Relaxed surfaces of TeSe2 (R-3m)

Miller indices refer to the conventional cell with roughly a = 4.0 Å, c = 18.9 Å. A slab's termination, or an adsorbate's site, needn't be the most stable one. Unless it was free, the lattice is the bulk crystal's, which may come from another functional.

A (0001) slab (4 Se and 2 Te atoms), relaxed in r2SCAN+D4:
6
Lattice="3.9418 0 0 -1.9709 3.4137 0 0 0 23.8809" pbc="T T F"
Se 0 0 7.131
Te 0 2.276 8.789
Se 1.971 1.138 10.452
Se 0 2.276 13.429
Te 1.971 1.138 15.092
Se 0 0 16.75
